Relaxed crystal structures

K2CrF5 (P4/mmm), relaxed in r2SCAN+U+rVV10:
{"group": "P4/mmm", "cell": {"a": 5.861, "c": 3.824}, "sites": [["K", "2e", 0, 0.5, 0.5], ["Cr", "1a", 0, 0, 0], ["F", "1b", 0, 0, 0.5], ["F", "4j", 0.2281, 0.2281, 0]]}

CrF2 (R-3), relaxed in r2SCAN+U+rVV10:
{"group": "R-3", "cell": {"a": 11.245, "c": 3.496}, "sites": [["Cr", "9e", 0.5, 0, 0], ["F", "18f", 0.3636, 0.8917, 0.396]]}

KCr2F5 (P21/m), relaxed in r2SCAN+U+rVV10:
{"group": "P2_1/m", "cell": {"a": 3.392, "b": 12.457, "c": 5.867, "beta": 110.53}, "sites": [["K", "2e", 0.4579, 0.25, 0.6131], ["Cr", "4f", 0.2607, 0.0982, 0.1153], ["F", "4f", 0.7078, 0.0626, 0.853], ["F", "2e", 0.1827, 0.25, 0.9991], ["F", "4f", 0.8174, 0.1295, 0.3465]]}

CrF2 (Pbca), relaxed in r2SCANh:
{"group": "Pbca", "cell": {"a": 5.313, "b": 5.706, "c": 4.859}, "sites": [["Cr", "4a", 0, 0, 0], ["F", "8c", 0.3063, 0.3787, 0.3178]]}
